Relaxed crystal structures

ZrSe5 (Cmcm), relaxed in optB86b-vdW:
{"group": "Cmcm", "cell": {"a": 3.706, "b": 13.74, "c": 12.337}, "sites": [["Zr", "4c", 0, 0.177, 0.25], ["Se", "4c", 0, 0.8253, 0.25], ["Se", "8f", 0, 0.2845, 0.0611], ["Se", "8f", 0, 0.4398, 0.6523]]}

SiSe (Cmc21), relaxed in optB86b-vdW:
{"group": "Cmc2_1", "cell": {"a": 3.528, "b": 13.856, "c": 3.977}, "sites": [["Si", "4a", 0, 0.0463, 0], ["Se", "4a", 0, 0.3466, 0.4234]]}

SiSe (Pnma), relaxed in optB86b-vdW:
{"group": "Pnma", "cell": {"a": 11.051, "b": 3.636, "c": 4.287}, "sites": [["Si", "4c", 0.033, 0.25, 0.1834], ["Se", "4c", 0.8581, 0.25, 0.5087]]}

WSe2 (P63/mmc), relaxed in optB86b-vdW:
{"group": "P6_3/mmc", "cell": {"a": 3.3, "c": 13.12}, "sites": [["W", "2c", "1/3", "2/3", 0.25], ["Se", "4f", "1/3", "2/3", 0.6215]]}

Si2Te (Cmcm), relaxed in optB86b-vdW:
{"group": "Cmcm", "cell": {"a": 3.983, "b": 20.155, "c": 3.854}, "sites": [["Si", "4c", 0, 0.034, 0.25], ["Si", "4c", 0, 0.5988, 0.25], ["Te", "4c", 0, 0.3182, 0.25]]}

Si2Te (P2/c), relaxed in optB86b-vdW:
{"group": "P2/n", "cell": {"a": 3.939, "b": 7.795, "c": 5.041, "beta": 101.71}, "sites": [["Si", "4g", 0.9659, 0.1292, 0.1155], ["Te", "2e", 0.75, 0.3544, 0.75]]}
